Relaxed structures: P4/nmm TaMoN(001) on R-3c AlF3(01-12)

5 cells of TaMoN(001) on 2 of AlF3(01-12), with [120] along [20-2-1]; the film is strained by +2.9% and −1.3% in the plane and −0.3% along its normal. The learned potential PET-MAD placed the film on the substrate, for up to three pairs of terminations. DFT then relaxed up to 6 Å on each side of the interface, with the rest of the substrate held and the rest of the film rigid, and the same atoms of each slab alone.

The interface (24 Al, 72 F, 20 Mo, 20 N and 20 Ta atoms), relaxed in r2SCAN+rVV10:
156
Lattice="4.7951 4.9969 0 -4.7951 4.9969 0 0 0 50.4" pbc="T T F"
F -0.484 1.122 7.047
F -0.484 6.119 7.047
F 1.519 2.048 8.428
F -3.69 4.502 8.373
F 1.105 4.502 8.373
F 1.519 7.045 8.428
Al 0.034 0.986 8.629
Al 0.034 5.983 8.629
Al -2.402 3.463 8.978
Al 2.393 3.463 8.978
F -0.945 2.482 9.14
F -1.369 4.879 9.091
F 3.426 4.879 9.091
F -0.945 7.479 9.14
F 0.468 0.884 10.482
F 0.468 5.881 10.482
F -2.943 3.39 10.622
F 1.852 3.39 10.622
F -1.443 1.811 11.923
F -0.96 4.304 11.92
F 3.835 4.304 11.92
F -1.443 6.808 11.923
Al 0.007 0.793 12.243
Al 0.007 5.79 12.243
Al -2.393 3.288 12.322
Al 2.402 3.288 12.322
F 0.957 2.273 12.639
F -3.354 4.771 12.639
F 1.441 4.771 12.639
F 0.956 7.269 12.639
F -0.484 0.692 14.019
F -1.913 3.191 14.019
F 2.882 3.191 14.019
F -0.485 5.689 14.019
F 1.441 1.61 15.398
F -3.839 4.108 15.398
F 0.956 4.108 15.398
F 1.441 6.607 15.398
Al 0 0.593 15.747
Al -2.398 3.092 15.747
Al 2.398 3.092 15.747
Al 0 5.59 15.747
F -0.956 2.075 16.097
F -1.441 4.573 16.097
F 3.354 4.573 16.097
F -0.956 7.072 16.097
F 1.913 2.993 17.476
F -4.311 5.491 17.476
F 0.484 5.491 17.476
F 1.913 7.99 17.476
F -0.957 3.911 18.855
F -1.441 6.409 18.855
F 3.354 6.409 18.855
F -0.957 8.908 18.855
Al 0 0.395 19.204
Al -2.398 2.894 19.204
Al 2.398 2.894 19.204
Al 0 5.392 19.204
F 0.956 1.877 19.554
F -3.354 4.376 19.554
F 1.441 4.376 19.554
F 0.957 6.874 19.554
F -1.913 2.795 20.933
F -0.484 5.293 20.933
F 4.311 5.293 20.933
F -1.913 7.792 20.933
F 0.929 3.687 22.284
F 1.447 6.227 22.255
F 0.955 8.726 22.332
F -3.366 6.2 22.42
Al 0.023 5.203 22.617
Al -0.037 0.187 22.74
Al -2.403 2.714 22.66
Al 2.389 2.692 22.661
F -0.977 1.698 23.029
F -1.419 4.195 23.02
F 3.289 4.192 22.956
F -0.942 6.68 23.015
F 0.7 5.131 24.309
F 1.941 2.698 24.424
F 1.877 7.577 24.4
F -4.543 4.981 24.48
F -0.932 3.615 25.552
F -1.358 6 25.566
Al 0.083 5.028 25.915
F 3.197 6.014 25.897
Al -2.378 2.602 26.103
Al -2.478 7.357 26.136
F -1.118 8.48 26.13
F 0.775 1.539 26.253
F -3.419 3.995 26.449
Al 4.632 5.011 26.496
F 0.897 6.463 26.632
F 1.262 3.941 26.719
F -1.598 2.894 27.662
F -2.125 6.591 27.684
N 0.536 2.187 29.491
N -3.306 4.162 29.499
N -0.415 5.173 29.465
N 2.426 6.143 29.509
N -1.379 8.197 29.539
Ta 4.386 5.152 29.56
Ta -1.413 3.141 29.75
Ta 1.488 4.174 29.804
Ta -2.342 6.204 29.758
Ta 0.53 7.176 29.811
Mo -0.432 5.17 31.633
Mo 0.524 2.17 31.653
Mo -3.311 4.181 31.66
Mo 2.459 6.166 31.661
Mo -1.383 8.18 31.676
Mo -1.388 3.179 33.126
Mo 1.484 4.17 33.124
Mo 4.368 5.177 33.14
Mo -2.346 6.173 33.127
Mo 0.535 7.167 33.125
Ta 0.531 2.175 34.969
Ta -3.305 4.174 34.969
Ta -0.428 5.173 34.969
Ta 2.449 6.173 34.969
Ta -1.387 8.171 34.969
N -1.387 3.174 35.307
N 1.49 4.173 35.307
N 4.367 5.173 35.307
N -2.346 6.172 35.307
N 0.531 7.171 35.307
N 0.531 2.175 37.214
N -3.305 4.174 37.214
N -0.427 5.173 37.214
N 2.45 6.173 37.214
N -1.386 8.171 37.214
Ta -1.387 3.175 37.552
Ta 1.49 4.174 37.552
Ta 4.367 5.173 37.552
Ta -2.346 6.173 37.552
Ta 0.531 7.172 37.552
Mo 0.536 2.17 39.383
Mo -3.3 4.169 39.383
Mo -0.423 5.168 39.383
Mo 2.454 6.167 39.383
Mo -1.382 8.166 39.383
Mo -1.383 3.169 40.859
Mo 1.494 4.168 40.859
Mo 4.371 5.168 40.859
Mo -2.343 6.167 40.859
Mo 0.535 7.167 40.859
Ta 0.535 2.168 42.678
Ta -3.301 4.167 42.678
Ta -0.424 5.166 42.678
Ta 2.453 6.165 42.678
Ta -1.383 8.164 42.678
N -1.383 3.166 43.042
N 1.494 4.165 43.042
N 4.371 5.165 43.042
N -2.342 6.164 43.042
N 0.535 7.163 43.042

The strained slab of P4/nmm TaMoN(001) alone (20 Mo, 20 N and 20 Ta atoms), relaxed in r2SCAN+rVV10:
60
Lattice="4.7951 4.9969 0 -4.7951 4.9969 0 0 0 26.88" pbc="T T F"
N 0.406 2.349 6.61
N -3.43 4.348 6.61
N -0.553 5.348 6.61
N 2.324 6.347 6.61
N -1.512 8.346 6.61
Ta -1.512 3.349 6.996
Ta 1.365 4.348 6.996
Ta 4.242 5.347 6.996
Ta -2.471 6.347 6.996
Ta 0.406 7.346 6.996
Mo 0.406 2.349 8.801
Mo -3.43 4.348 8.801
Mo -0.553 5.347 8.801
Mo 2.324 6.347 8.801
Mo -1.512 8.345 8.801
Mo -1.512 3.349 10.308
Mo 1.365 4.348 10.308
Mo 4.242 5.348 10.308
Mo -2.471 6.347 10.308
Mo 0.406 7.346 10.308
Ta 0.406 2.349 12.148
Ta -3.43 4.348 12.148
Ta -0.553 5.347 12.148
Ta 2.324 6.347 12.148
Ta -1.512 8.345 12.148
N -1.512 3.348 12.486
N 1.365 4.347 12.486
N 4.242 5.347 12.486
N -2.471 6.346 12.486
N 0.406 7.346 12.486
N 0.407 2.349 14.393
N -3.429 4.348 14.393
N -0.552 5.347 14.393
N 2.325 6.347 14.393
N -1.511 8.345 14.393
Ta -1.512 3.349 14.732
Ta 1.365 4.348 14.732
Ta 4.242 5.348 14.732
Ta -2.471 6.347 14.732
Ta 0.406 7.346 14.732
Mo 0.411 2.344 16.562
Mo -3.425 4.343 16.562
Mo -0.548 5.342 16.562
Mo 2.329 6.341 16.562
Mo -1.507 8.34 16.562
Mo -1.508 3.343 18.039
Mo 1.369 4.343 18.039
Mo 4.246 5.342 18.039
Mo -2.467 6.341 18.039
Mo 0.41 7.341 18.039
Ta 0.41 2.342 19.858
Ta -3.426 4.341 19.858
Ta -0.549 5.34 19.858
Ta 2.328 6.34 19.858
Ta -1.508 8.338 19.858
N -1.508 3.34 20.221
N 1.37 4.339 20.221
N 4.247 5.339 20.221
N -2.466 6.338 20.221
N 0.41 7.338 20.221
